Relaxed point defects in OsSSe (Pmn21)

Each is one defect in a periodic cell, named by the atoms that it adds and removes. Nearby atoms may have rearranged, and its site needn't be the most stable one. Unless it was free, the lattice is the bulk crystal's, which may come from another functional.

One interstitial Se atom (Os16S16Se17, charge +4), loosely relaxed in r2SCAN:
49
Lattice="0 -9.4737 0 7.4156 -4.7368 -5.8186 7.4156 -4.7368 5.8186" pbc="T T T"
Se 7.441 -12.136 -3.785
S 7.428 -7.201 -3.811
Os 5.561 -6.003 -2.97
Os 9.293 -6.005 -2.966
Os 5.593 -10.744 -2.883
Os 9.284 -10.726 -2.911
Se 7.431 -8.994 -2.411
Se 3.696 -9.266 -2.258
Se 11.157 -9.264 -2.251
Se 7.426 -14.115 -2.237
Se 11.147 -14.058 -2.248
Se 3.697 -4.592 -2.245
S 7.381 -11.121 -1.295
S 12.997 -16.443 -0.832
S 13.001 -11.684 -0.816
S 1.851 -6.964 -0.826
S 5.558 -6.917 -0.796
S 9.296 -6.917 -0.792
S 1.841 -2.214 -0.823
S 5.249 -11.645 -0.695
S 9.603 -11.631 -0.725
Os 7.424 -8.193 -0.067
Os 7.422 -12.976 -0.046
Os 11.206 -13.012 -0.035
Os 3.709 -8.22 -0.045
Os 11.149 -8.215 -0.034
Os 3.635 -3.543 -0.041
Se 13.018 -14.471 0.649
Se 9.303 -14.434 0.647
Se 1.875 -9.707 0.622
Se 12.98 -9.701 0.626
Se 5.539 -9.611 0.718
Se 9.315 -9.622 0.705
Se 1.801 -5 0.657
Se 5.54 -4.962 0.651
S 7.428 -12.072 2.145
S 11.163 -12.067 2.123
S 3.719 -7.321 2.129
S 7.431 -7.321 2.108
S 11.142 -7.311 2.128
S 3.69 -2.599 2.126
Os 5.569 -10.748 2.842
Os 9.281 -10.749 2.848
Os 5.57 -6.011 2.84
Os 9.284 -6.009 2.84
Se 7.422 -14.077 3.516
Se 7.425 -9.315 3.549
Os 7.425 -13.022 5.669
Os 7.421 -8.234 5.741

One interstitial Se atom (Os16S16Se17, charge +6), loosely relaxed in r2SCAN:
49
Lattice="0 -9.4737 0 7.4156 -4.7368 -5.8186 7.4156 -4.7368 5.8186" pbc="T T T"
S 7.57 -11.783 -4.158
S 7.408 -7.28 -3.696
Os 5.184 -10.672 -2.897
Os 9.233 -10.72 -2.925
Os 5.551 -5.993 -2.894
Os 9.298 -6.002 -2.899
Se 11.132 -14.019 -2.201
Se 11.141 -9.297 -2.204
Se 3.6 -9.076 -2.161
Se 7.362 -9.143 -2.246
Se 3.692 -4.577 -2.17
Se 7.434 -4.868 -2.041
Se 7.094 -11.856 -1.91
S 12.948 -16.429 -0.801
S 1.878 -6.907 -0.796
S 12.997 -11.661 -0.741
S 5.532 -6.894 -0.703
S 9.307 -6.947 -0.736
S 1.846 -2.194 -0.728
S 9.444 -11.61 -0.646
S 5.12 -11.471 -0.633
Os 11.17 -12.958 0.005
Os 14.818 -12.97 -0.006
Os 11.127 -8.261 -0.001
Os 3.69 -8.165 0.032
Os 7.404 -8.209 -0.009
Os 3.641 -3.5 0.049
Os 7.494 -13.063 0.127
Se 9.37 -14.445 0.709
Se 12.95 -14.422 0.678
Se 1.875 -9.7 0.7
Se 9.251 -9.665 0.715
Se 12.999 -9.705 0.685
Se 1.82 -4.93 0.68
Se 5.548 -4.93 0.74
Se 5.537 -9.578 0.779
S 11.128 -11.986 2.127
S 11.073 -7.446 2.119
S 7.441 -12.025 2.187
S 3.711 -7.304 2.197
S 7.435 -7.301 2.179
S 3.702 -2.608 2.201
Os 9.424 -15.471 2.914
Os 5.553 -10.743 2.902
Os 9.262 -10.723 2.904
Os 5.575 -6.005 2.914
Se 7.444 -14.088 3.566
Se 7.413 -9.291 3.618
Os 7.438 -12.987 5.735

One interstitial Se atom (Os16S16Se17, charge -2), loosely relaxed in r2SCAN:
49
Lattice="0 -9.4737 0 7.4156 -4.7368 -5.8186 7.4156 -4.7368 5.8186" pbc="T T T"
Os 7.411 -7.992 -5.725
S 7.425 -12.065 -3.636
S 7.418 -7.218 -3.6
Os 5.549 -6.012 -2.871
Os 9.293 -5.997 -2.88
Os 5.575 -10.729 -2.85
Os 9.274 -10.748 -2.835
Se 7.415 -14.049 -2.16
Se 11.152 -14.045 -2.169
Se 3.732 -9.322 -2.171
Se 11.111 -9.348 -2.157
Se 3.685 -4.566 -2.181
Se 7.413 -9.306 -2.144
S 12.891 -16.721 -0.985
S 1.932 -7.22 -0.969
S 5.597 -11.699 -0.768
S 9.249 -11.701 -0.754
S 12.945 -11.647 -0.76
S 1.891 -2.155 -0.762
S 5.558 -6.928 -0.73
S 9.266 -6.932 -0.735
Os 7.427 -12.973 0.024
Os 11.086 -12.928 -0.003
Os 11.063 -8.26 0.027
Os 3.75 -8.249 0.036
Os 7.408 -8.196 -0.002
Se 0.141 -5.983 -0.026
Os 3.77 -3.427 0
Se 9.282 -14.401 0.724
Se 9.234 -9.637 0.734
Se 5.563 -4.922 0.729
Se 1.904 -9.694 0.754
Se 12.918 -9.699 0.755
Se 5.598 -9.629 0.75
Se 12.947 -14.225 0.857
Se 1.933 -4.616 0.955
S 7.425 -12.005 2.118
S 11.119 -12.018 2.148
S 11.145 -7.278 2.148
S 3.742 -2.511 2.148
S 3.689 -7.283 2.167
S 7.42 -7.284 2.158
Os 9.29 -10.755 2.845
Os 5.57 -10.755 2.863
Os 5.543 -6.006 2.908
Os 9.296 -5.989 2.902
Se 7.406 -14.107 3.584
Se 7.427 -9.263 3.652
Os 7.404 -13.184 5.772

One interstitial Se atom (Os16S16Se17, charge -4), relaxed in r2SCAN:
49
Lattice="0 -9.4737 0 7.4156 -4.7368 -5.8186 7.4156 -4.7368 5.8186" pbc="T T T"
S 7.386 -7.181 -3.668
S 7.424 -12.046 -3.615
Os 5.575 -10.708 -2.85
Os 5.527 -5.985 -2.867
Os 9.249 -5.954 -2.884
Os 9.305 -10.78 -2.77
Se 7.44 -9.289 -2.182
Se 3.663 -4.539 -2.157
Se 7.379 -14.019 -2.147
Se 11.122 -14.04 -2.12
Se 3.707 -9.349 -2.144
Se 11.083 -9.296 -2.119
S 1.867 -7.397 -1.077
S 12.927 -16.518 -0.799
S 5.543 -6.962 -0.752
S 9.201 -11.658 -0.705
S 5.584 -11.634 -0.746
S 12.854 -11.53 -0.74
S 9.225 -6.905 -0.745
S 1.805 -2.225 -0.718
Os 14.773 -17.834 0.023
Os 7.391 -12.93 0.041
Os 11.011 -12.892 0.019
Os 14.656 -12.665 0.036
Os 3.753 -8.324 0.026
Os 7.403 -8.174 -0.004
Os 11.052 -8.165 0.052
Os 3.735 -3.363 0.054
Se 0.459 -5.401 0.291
Se 9.233 -14.363 0.778
Se 12.83 -14.231 0.833
Se 1.849 -9.667 0.756
Se 5.616 -9.629 0.784
Se 9.227 -9.586 0.773
Se 12.886 -9.575 0.807
Se 2.682 -5.314 0.768
Se 5.573 -4.879 0.76
S 7.401 -11.975 2.159
S 11.096 -11.961 2.16
S 3.729 -7.382 2.244
S 7.371 -7.24 2.157
S 11.108 -7.218 2.16
S 3.687 -2.466 2.153
Os 5.567 -10.748 2.947
Os 9.274 -10.723 2.899
Os 5.509 -5.972 2.914
Os 9.262 -5.995 2.939
Se 7.368 -14.104 3.658
Se 7.39 -9.285 3.685

One interstitial Se atom (Os16S16Se17, charge +1, atomic moments summing to 0.9 μB), loosely relaxed in r2SCAN:
49
Lattice="0 -9.4737 0 7.4156 -4.7368 -5.8186 7.4156 -4.7368 5.8186" pbc="T T T"
Se 7.557 -11.993 -3.705
S 7.495 -7.283 -3.69
S 5.101 -3.378 -3.032
Os 9.384 -10.687 -2.905
Os 5.612 -10.588 -2.923
Os 5.638 -6.122 -2.884
Os 9.329 -5.982 -2.934
Se 7.476 -14.075 -2.16
Se 11.168 -13.997 -2.211
Se 11.213 -9.262 -2.242
Se 3.712 -9.228 -2.198
Se 7.517 -9.249 -2.193
Se 3.701 -4.808 -1.974
S 13.027 -16.393 -0.803
S 13.03 -11.642 -0.77
S 1.872 -6.935 -0.761
S 9.301 -6.904 -0.8
S 1.915 -2.176 -0.758
S 5.607 -11.557 -0.656
S 9.333 -11.622 -0.748
S 5.627 -6.951 -0.736
Os 11.138 -8.168 -0.12
Os 7.452 -12.918 -0.001
Os 11.162 -12.95 -0.012
Os 3.745 -8.196 -0.005
Os 7.474 -8.199 -0.002
Os 0.067 -3.474 -0.012
Os 3.751 -3.471 0.06
Se 9.286 -14.345 0.685
Se 13.042 -14.342 0.678
Se 1.898 -9.666 0.677
Se 13.002 -9.712 0.654
Se 5.612 -9.619 0.732
Se 9.338 -9.641 0.691
Se 1.904 -4.906 0.719
Se 5.627 -4.898 0.721
S 11.024 -16.48 1.886
S 7.45 -11.998 2.145
S 11.165 -12.047 2.142
S 3.781 -7.278 2.157
S 7.468 -7.286 2.155
S 3.769 -2.515 2.158
Os 5.613 -10.695 2.909
Os 9.293 -10.733 2.883
Os 5.624 -5.984 2.878
Os 9.28 -5.949 2.895
Se 7.439 -14.005 3.578
Se 7.471 -9.266 3.602
Os 7.452 -12.971 5.744

One interstitial Se atom (Os16S16Se17, charge +3, atomic moments summing to 0.9 μB), loosely relaxed in r2SCAN:
49
Lattice="0 -9.4737 0 7.4156 -4.7368 -5.8186 7.4156 -4.7368 5.8186" pbc="T T T"
Se 7.434 -12.123 -3.797
S 7.425 -7.231 -3.785
Os 5.56 -6.005 -2.969
Os 9.294 -6.01 -2.967
Os 5.553 -10.727 -2.909
Os 9.307 -10.714 -2.932
Se 7.432 -9.033 -2.372
Se 3.685 -9.264 -2.253
Se 11.163 -9.26 -2.251
Se 7.43 -14.129 -2.234
Se 11.144 -14.057 -2.249
Se 3.701 -4.589 -2.246
S 7.371 -11.227 -1.354
S 13 -16.437 -0.831
S 13.002 -11.683 -0.813
S 1.852 -6.964 -0.831
S 5.555 -6.915 -0.795
S 9.299 -6.917 -0.791
S 1.84 -2.217 -0.817
S 5.235 -11.599 -0.72
S 9.597 -11.604 -0.737
Os 7.425 -8.187 -0.057
Os 7.439 -13.034 -0.012
Os 11.2 -13.001 -0.037
Os 3.704 -8.212 -0.04
Os 11.153 -8.212 -0.036
Os 3.649 -3.535 -0.04
Se 13.009 -14.459 0.647
Se 1.872 -9.704 0.629
Se 12.985 -9.7 0.63
Se 9.312 -14.438 0.658
Se 5.548 -9.6 0.71
Se 9.307 -9.619 0.697
Se 1.81 -4.986 0.657
Se 5.545 -4.957 0.657
S 7.429 -12.064 2.131
S 11.156 -12.059 2.124
S 3.727 -7.314 2.129
S 7.428 -7.32 2.115
S 11.134 -7.31 2.126
S 3.702 -2.591 2.127
Os 5.569 -10.74 2.844
Os 9.28 -10.746 2.85
Os 5.574 -6.008 2.844
Os 9.279 -6.016 2.846
Se 7.425 -14.069 3.517
Se 7.426 -9.311 3.553
Os 7.428 -13.026 5.67
Os 7.419 -8.239 5.745

One interstitial Se atom (Os16S16Se17, charge -1, atomic moments summing to 0.8 μB), loosely relaxed in r2SCAN:
49
Lattice="0 -9.4737 0 7.4156 -4.7368 -5.8186 7.4156 -4.7368 5.8186" pbc="T T T"
Os 7.39 -8.007 -5.736
S 7.419 -12.099 -3.614
S 7.405 -7.224 -3.603
Os 5.57 -10.735 -2.867
Os 5.546 -6.003 -2.876
Os 9.284 -5.998 -2.883
Os 9.276 -10.751 -2.823
Se 7.412 -14.042 -2.165
Se 11.144 -14.04 -2.177
Se 3.733 -9.325 -2.184
Se 7.408 -9.308 -2.154
Se 11.112 -9.333 -2.161
Se 3.684 -4.561 -2.185
S 1.95 -7.238 -0.983
S 12.892 -16.611 -0.885
S 5.595 -11.687 -0.758
S 12.934 -11.647 -0.763
S 1.882 -2.148 -0.76
S 9.25 -11.699 -0.745
S 5.557 -6.93 -0.729
S 9.262 -6.929 -0.737
Os 7.423 -12.971 0.023
Os 11.087 -12.94 0
Os 3.751 -8.263 0.032
Os 11.071 -8.255 0.012
Os 7.406 -8.209 -0.01
Se 0.293 -5.956 -0.04
Os 3.769 -3.427 -0.006
Se 9.274 -14.409 0.72
Se 1.892 -9.702 0.743
Se 5.599 -9.651 0.74
Se 9.233 -9.65 0.721
Se 12.911 -9.699 0.745
Se 5.561 -4.926 0.72
Se 12.941 -14.26 0.83
Se 1.942 -4.581 0.989
S 7.42 -12.026 2.138
S 11.124 -12.025 2.149
S 3.689 -7.294 2.17
S 7.411 -7.289 2.155
S 11.135 -7.296 2.161
S 3.745 -2.514 2.161
Os 9.297 -10.758 2.834
Os 5.567 -10.756 2.884
Os 5.534 -5.997 2.907
Os 9.288 -5.992 2.906
Se 7.4 -14.098 3.587
Se 7.432 -9.247 3.631
Os 7.38 -13.169 5.773

One interstitial Se atom (Os16S16Se17, charge -3, atomic moments summing to 0.8 μB), loosely relaxed in r2SCAN:
49
Lattice="0 -9.4737 0 7.4156 -4.7368 -5.8186 7.4156 -4.7368 5.8186" pbc="T T T"
S 7.384 -7.196 -3.66
S 7.424 -12.054 -3.608
Os 5.565 -10.708 -2.869
Os 5.525 -5.982 -2.868
Os 9.249 -5.96 -2.882
Os 9.304 -10.769 -2.771
Se 7.381 -14.012 -2.154
Se 3.706 -9.344 -2.152
Se 7.436 -9.281 -2.189
Se 3.668 -4.528 -2.162
Se 11.12 -14.036 -2.128
Se 11.085 -9.282 -2.127
S 1.874 -7.387 -1.07
S 12.924 -16.488 -0.775
S 9.202 -11.651 -0.702
S 5.588 -11.619 -0.74
S 12.857 -11.525 -0.732
S 5.541 -6.955 -0.748
S 9.227 -6.897 -0.74
S 1.804 -2.219 -0.712
Os 14.767 -17.826 0.017
Os 7.395 -12.928 0.041
Os 11.016 -12.895 0.026
Os 14.655 -12.68 0.034
Os 3.752 -8.325 0.027
Os 7.401 -8.176 -0.012
Os 11.057 -8.165 0.048
Os 3.734 -3.358 0.05
Se 0.477 -5.409 0.286
Se 1.845 -9.679 0.746
Se 9.231 -14.371 0.771
Se 12.826 -14.252 0.818
Se 5.614 -9.635 0.776
Se 9.223 -9.59 0.77
Se 12.885 -9.582 0.797
Se 2.694 -5.309 0.769
Se 5.576 -4.883 0.756
S 7.399 -11.993 2.171
S 11.094 -11.968 2.163
S 7.368 -7.245 2.162
S 11.104 -7.239 2.176
S 3.69 -2.474 2.16
S 3.726 -7.387 2.251
Os 5.559 -10.749 2.946
Os 9.279 -10.725 2.9
Os 5.509 -5.966 2.922
Os 9.258 -5.994 2.944
Se 7.367 -14.093 3.654
Se 7.393 -9.286 3.684

One interstitial S atom (Os16S17Se16, charge +2), loosely relaxed in r2SCAN:
49
Lattice="0 -9.4737 0 7.4156 -4.7368 -5.8186 7.4156 -4.7368 5.8186" pbc="T T T"
S 7.147 -11.354 -4.119
S 8.429 -12.84 -3.591
S 7.428 -7.351 -3.65
Os 5.444 -10.681 -2.916
Os 9.313 -10.723 -2.908
Os 9.305 -6.127 -2.889
Os 5.557 -6.024 -2.915
Se 11.124 -14.061 -2.201
Se 3.64 -9.265 -2.199
Se 7.388 -9.272 -2.17
Se 11.142 -9.309 -2.192
Se 3.717 -4.575 -2.22
Se 7.397 -4.747 -2.057
S 12.929 -16.426 -0.788
S 5.564 -11.673 -0.768
S 1.9 -6.95 -0.757
S 1.868 -2.267 -0.796
S 12.975 -11.668 -0.744
S 9.254 -11.635 -0.708
S 5.553 -6.951 -0.724
S 9.282 -6.969 -0.73
Os 7.417 -12.977 0.022
Os 11.088 -12.951 -0.017
Os 14.824 -12.986 0.004
Os 0.061 -8.303 0.019
Os 3.732 -8.259 -0.009
Os 11.133 -8.252 0
Os 7.419 -8.239 0.014
Os 3.735 -3.53 -0.023
Se 1.95 -9.877 0.612
Se 9.269 -14.415 0.715
Se 12.892 -14.319 0.684
Se 5.574 -9.704 0.702
Se 9.267 -9.677 0.728
Se 12.991 -9.695 0.714
Se 5.569 -4.957 0.719
Se 1.899 -4.918 0.693
S 3.74 -2.602 2.139
S 7.419 -12.04 2.172
S 11.107 -12.039 2.16
S 3.793 -7.318 2.158
S 7.414 -7.327 2.174
S 11.088 -7.313 2.159
Os 5.567 -10.774 2.903
Os 9.268 -10.748 2.913
Os 5.571 -6.02 2.914
Os 9.243 -6.019 2.902
Se 7.404 -14.048 3.612
Se 7.407 -9.309 3.621

One interstitial S atom (Os16S17Se16, charge +4), loosely relaxed in r2SCAN:
49
Lattice="0 -9.4737 0 7.4156 -4.7368 -5.8186 7.4156 -4.7368 5.8186" pbc="T T T"
Os 7.489 -12.971 -5.719
S 7.23 -11.557 -3.853
S 7.404 -7.333 -3.672
S 8.583 -13.252 -3.561
Os 5.482 -10.685 -2.935
Os 9.249 -10.698 -2.926
Os 5.525 -6.023 -2.904
Os 9.284 -6.04 -2.94
Se 11.165 -14.041 -2.199
Se 11.112 -9.296 -2.194
Se 3.657 -9.249 -2.237
Se 7.387 -9.228 -2.19
Se 3.7 -4.559 -2.218
Se 7.287 -4.769 -1.972
S 1.848 -2.315 -0.857
S 12.953 -16.421 -0.77
S 12.981 -11.652 -0.747
S 5.541 -11.635 -0.738
S 9.252 -11.617 -0.731
S 1.898 -6.922 -0.748
S 5.533 -6.947 -0.716
S 9.275 -6.933 -0.735
Os 7.409 -12.974 0.011
Os 11.108 -12.941 -0.012
Os 3.735 -8.259 -0.034
Os 7.413 -8.214 0.004
Os 11.134 -8.228 -0.013
Os 3.71 -3.504 -0.017
Se 2.002 -9.923 0.485
Se 9.279 -14.392 0.712
Se 12.92 -14.341 0.675
Se 5.58 -9.687 0.703
Se 9.263 -9.66 0.714
Se 12.981 -9.681 0.725
Se 1.88 -4.924 0.68
Se 5.542 -4.94 0.731
S 11.095 -12.02 2.139
S 3.775 -7.31 2.147
S 11.102 -7.311 2.144
S 7.427 -12.04 2.18
S 7.404 -7.306 2.166
S 3.75 -2.596 2.151
Os 5.576 -10.768 2.908
Os 9.256 -10.741 2.901
Os 5.554 -5.994 2.919
Os 9.249 -6.014 2.889
Se 7.407 -14.03 3.622
Se 7.405 -9.293 3.598
Os 7.407 -8.25 5.798

One interstitial S atom (Os16S17Se16, charge -2), loosely relaxed in r2SCAN:
49
Lattice="0 -9.4737 0 7.4156 -4.7368 -5.8186 7.4156 -4.7368 5.8186" pbc="T T T"
Os 7.412 -8.006 -5.738
S 7.432 -12.051 -3.617
S 7.406 -7.222 -3.61
Os 5.587 -10.725 -2.877
Os 5.547 -6.012 -2.87
Os 9.274 -5.98 -2.882
Os 9.271 -10.741 -2.836
Se 7.406 -14.047 -2.15
Se 11.141 -14.043 -2.169
Se 3.734 -9.321 -2.179
Se 7.411 -9.294 -2.151
Se 11.114 -9.34 -2.159
Se 3.687 -4.563 -2.183
S 1.924 -7.193 -0.971
S 12.866 -16.644 -0.948
S 5.586 -11.697 -0.778
S 1.883 -2.154 -0.755
S 9.265 -11.704 -0.748
S 12.955 -11.659 -0.75
S 5.553 -6.921 -0.726
S 9.25 -6.932 -0.74
Os 7.429 -12.971 0.02
Os 11.112 -12.952 0.008
Os 3.726 -8.233 0.034
Os 7.401 -8.202 0.004
Os 11.055 -8.244 0.023
S 0.324 -6.114 -0.042
Os 3.756 -3.419 0.006
Se 9.281 -14.403 0.732
Se 9.236 -9.638 0.727
Se 5.559 -4.916 0.734
Se 13.017 -14.304 0.787
Se 1.88 -9.672 0.757
Se 12.903 -9.689 0.753
Se 5.583 -9.614 0.761
Se 1.91 -4.628 0.936
S 7.42 -11.987 2.11
S 11.133 -12.033 2.148
S 11.141 -7.265 2.136
S 3.728 -2.491 2.139
S 3.686 -7.282 2.179
S 7.414 -7.307 2.185
Os 9.293 -10.751 2.84
Os 5.568 -10.754 2.882
Os 5.538 -6.011 2.919
Os 9.288 -5.99 2.914
Se 7.393 -14.107 3.592
Se 7.444 -9.288 3.683
Os 7.367 -13.119 5.764

One interstitial S atom (Os16S17Se16, charge +3, atomic moments summing to 0.9 μB), loosely relaxed in r2SCAN:
49
Lattice="0 -9.4737 0 7.4156 -4.7368 -5.8186 7.4156 -4.7368 5.8186" pbc="T T T"
S 7.147 -11.383 -4.072
S 7.428 -7.36 -3.652
S 8.431 -12.868 -3.583
Os 5.442 -10.672 -2.921
Os 9.299 -10.736 -2.921
Os 9.31 -6.127 -2.895
Os 5.555 -6.023 -2.91
Se 11.126 -14.061 -2.199
Se 3.632 -9.262 -2.201
Se 7.39 -9.262 -2.171
Se 11.133 -9.309 -2.193
Se 3.715 -4.573 -2.22
Se 7.392 -4.77 -2.042
S 12.927 -16.429 -0.793
S 5.559 -11.667 -0.765
S 1.906 -6.936 -0.762
S 1.86 -2.273 -0.802
S 12.98 -11.663 -0.745
S 9.253 -11.632 -0.713
S 5.55 -6.954 -0.723
S 9.281 -6.964 -0.727
Os 7.416 -12.974 0.006
Os 14.821 -12.994 -0.001
Os 11.09 -12.943 -0.014
Os 0.086 -8.275 0.034
Os 3.725 -8.26 -0.012
Os 7.417 -8.239 0.016
Os 11.139 -8.245 -0.001
Os 3.731 -3.528 -0.02
Se 1.961 -9.894 0.609
Se 9.272 -14.414 0.715
Se 12.891 -14.316 0.684
Se 5.574 -9.703 0.702
Se 9.268 -9.671 0.725
Se 12.995 -9.686 0.717
Se 5.563 -4.957 0.718
Se 1.9 -4.924 0.683
S 3.741 -2.606 2.14
S 7.422 -12.044 2.169
S 11.111 -12.032 2.153
S 3.798 -7.318 2.157
S 7.408 -7.32 2.173
S 11.09 -7.314 2.159
Os 5.57 -10.774 2.907
Os 9.262 -10.752 2.904
Os 5.568 -6.011 2.916
Os 9.241 -6.021 2.901
Se 7.411 -14.043 3.616
Se 7.41 -9.301 3.613

One interstitial S atom (Os16S17Se16, charge -1, atomic moments summing to 0.8 μB), loosely relaxed in r2SCAN:
49
Lattice="0 -9.4737 0 7.4156 -4.7368 -5.8186 7.4156 -4.7368 5.8186" pbc="T T T"
Os 7.388 -8.027 -5.752
S 7.418 -12.087 -3.59
S 7.395 -7.228 -3.615
Os 5.578 -10.733 -2.886
Os 5.546 -6.003 -2.876
Os 9.272 -5.986 -2.886
Os 9.268 -10.739 -2.826
Se 7.406 -14.041 -2.154
Se 11.134 -14.036 -2.177
Se 3.732 -9.322 -2.191
Se 7.405 -9.296 -2.16
Se 11.114 -9.324 -2.161
Se 3.686 -4.559 -2.187
S 1.948 -7.22 -0.989
S 12.887 -16.533 -0.842
S 5.581 -11.682 -0.76
S 12.946 -11.659 -0.759
S 1.868 -2.148 -0.753
S 9.258 -11.696 -0.738
S 5.549 -6.926 -0.728
S 9.251 -6.926 -0.74
S 0.479 -6.098 -0.06
Os 14.774 -17.862 -0.043
Os 7.419 -12.969 0.024
Os 11.106 -12.956 0.006
Os 3.732 -8.254 0.034
Os 7.4 -8.211 -0.004
Os 11.07 -8.231 0.013
Os 3.749 -3.428 -0.002
Se 9.272 -14.403 0.729
Se 1.872 -9.688 0.746
Se 12.904 -9.685 0.743
Se 5.589 -9.645 0.746
Se 9.239 -9.646 0.714
Se 5.553 -4.92 0.725
Se 12.991 -14.321 0.772
Se 1.903 -4.616 0.946
S 7.417 -12.012 2.139
S 11.137 -12.032 2.144
S 3.684 -7.29 2.178
S 7.407 -7.308 2.179
S 11.132 -7.279 2.153
S 3.732 -2.507 2.159
Os 9.303 -10.752 2.826
Os 5.569 -10.744 2.906
Os 5.531 -6 2.912
Os 9.279 -5.988 2.915
Se 7.386 -14.091 3.597
Se 7.444 -9.26 3.65

Os in place of one Se atom (Os17S16Se15, charge +4), relaxed in r2SCAN:
48
Lattice="0 -9.4737 0 7.4156 -4.7368 -5.8186 7.4156 -4.7368 5.8186" pbc="T T T"
Os 7.42 -12.921 -5.759
S 7.414 -11.866 -3.751
S 7.418 -7.344 -3.697
Os 5.578 -10.759 -2.926
Os 9.234 -10.762 -2.926
Os 5.594 -5.971 -2.857
Os 9.258 -5.992 -2.852
Se 11.13 -13.996 -2.195
Se 3.712 -9.277 -2.196
Se 7.409 -9.259 -2.214
Se 11.113 -9.294 -2.19
Se 3.694 -4.529 -2.194
Os 7.412 -5.528 -1.491
S 5.573 -11.691 -0.772
S 9.251 -11.688 -0.76
S 12.968 -16.395 -0.744
S 12.981 -11.651 -0.739
S 5.435 -6.953 -0.673
S 9.406 -6.968 -0.693
S 1.859 -6.916 -0.74
S 1.848 -2.184 -0.736
Os 7.42 -13.083 -0.061
Os 7.415 -8.071 -0.052
Os 11.123 -12.949 0.009
Os 11.142 -8.252 0.018
Os 3.678 -8.241 0.013
Os 3.707 -3.481 0.013
Se 12.967 -14.398 0.69
Se 5.585 -9.676 0.709
Se 9.24 -9.684 0.709
Se 12.986 -9.672 0.749
Se 1.862 -4.926 0.691
Se 9.354 -14.397 0.769
Se 1.836 -9.686 0.753
Se 5.484 -4.925 0.769
S 7.416 -12.056 2.195
S 11.097 -12.052 2.162
S 3.683 -7.316 2.181
S 7.422 -7.261 2.178
S 11.147 -7.324 2.183
S 3.752 -2.599 2.172
Os 5.558 -10.737 2.903
Os 9.269 -10.737 2.908
Os 5.556 -5.981 2.93
Os 9.29 -5.993 2.93
Se 7.419 -14.034 3.638
Se 7.415 -9.287 3.598
Os 7.414 -8.223 5.798

Os in place of one Se atom (Os17S16Se15, charge -2), loosely relaxed in r2SCAN:
48
Lattice="0 -9.4737 0 7.4156 -4.7368 -5.8186 7.4156 -4.7368 5.8186" pbc="T T T"
Os 7.413 -8.203 -5.815
S 7.422 -7.264 -3.651
S 7.407 -12.115 -3.571
Os 5.543 -10.707 -2.914
Os 9.276 -10.707 -2.914
Os 5.574 -5.971 -2.913
Os 9.27 -5.989 -2.904
Os 7.412 -13.957 -2.303
Se 11.119 -14.029 -2.19
Se 3.684 -9.293 -2.196
Se 7.411 -9.296 -2.202
Se 11.139 -9.3 -2.202
Se 3.711 -4.553 -2.194
S 12.982 -16.406 -0.763
S 5.563 -11.682 -0.77
S 9.265 -11.684 -0.774
S 12.967 -11.668 -0.754
S 1.84 -6.926 -0.753
S 5.563 -6.938 -0.77
S 9.266 -6.939 -0.769
S 1.866 -2.191 -0.759
Os 11.116 -12.965 -0.011
Os 7.419 -12.926 -0.019
Os 3.701 -8.21 0.006
Os 7.415 -8.226 -0.011
Os 11.127 -8.227 -0.009
Os 3.716 -3.489 -0.006
Se 9.252 -14.387 0.715
Se 12.984 -14.386 0.725
Se 9.273 -9.659 0.709
Se 12.978 -9.652 0.705
Se 1.852 -9.641 0.721
Se 5.561 -9.647 0.718
Se 1.848 -4.91 0.722
Se 5.577 -4.919 0.715
S 11.101 -12.021 2.148
S 11.122 -7.272 2.148
S 3.737 -2.553 2.148
S 7.417 -12.003 2.151
S 3.701 -7.27 2.156
S 7.418 -7.289 2.152
Os 5.566 -10.711 2.904
Os 9.266 -10.713 2.915
Os 5.565 -6.01 2.917
Os 9.264 -6.003 2.907
Se 7.411 -14.04 3.634
Se 7.417 -9.281 3.633
Os 7.411 -12.962 5.792

Os in place of one Se atom (Os17S16Se15, charge -4), loosely relaxed in r2SCAN:
48
Lattice="0 -9.4737 0 7.4156 -4.7368 -5.8186 7.4156 -4.7368 5.8186" pbc="T T T"
S 7.408 -7.259 -3.712
S 7.428 -12.105 -3.589
Os 5.568 -6.105 -2.976
Os 9.264 -6.121 -2.974
Os 5.528 -10.705 -2.916
Os 9.302 -10.694 -2.923
Se 11.049 -14.065 -2.182
Se 7.411 -9.392 -2.211
Se 3.671 -9.3 -2.179
Se 11.156 -9.302 -2.177
Se 3.761 -4.579 -2.183
S 5.567 -7.17 -0.975
S 9.255 -7.173 -0.974
S 12.999 -16.38 -0.753
S 5.594 -11.722 -0.828
S 9.235 -11.719 -0.826
S 12.955 -11.684 -0.771
Os 7.406 -5.771 -0.763
S 1.862 -2.214 -0.78
S 1.834 -6.904 -0.748
Os 7.416 -8.34 -0.055
Os 11.114 -12.936 -0.024
Os 3.667 -8.165 0.04
Os 11.163 -8.182 0.03
Os 3.714 -3.471 -0.033
Os 7.419 -12.7 0.102
Se 12.969 -14.369 0.726
Se 5.491 -9.65 0.738
Se 9.34 -9.647 0.732
Se 1.86 -4.894 0.72
Se 9.193 -14.281 0.768
Se 1.825 -9.592 0.789
Se 13.026 -9.582 0.797
Se 5.66 -4.806 0.769
S 11.113 -11.959 2.086
S 7.417 -7.309 2.143
S 3.722 -7.232 2.143
S 3.731 -2.513 2.098
S 7.421 -11.898 2.187
S 11.122 -7.252 2.159
Os 5.548 -10.702 2.933
Os 9.282 -10.693 2.931
Os 5.573 -6.006 2.929
Os 9.248 -6.005 2.937
Se 7.414 -9.272 3.633
Se 7.413 -14.034 3.656
Os 7.42 -12.918 5.787
Os 7.411 -8.218 5.814
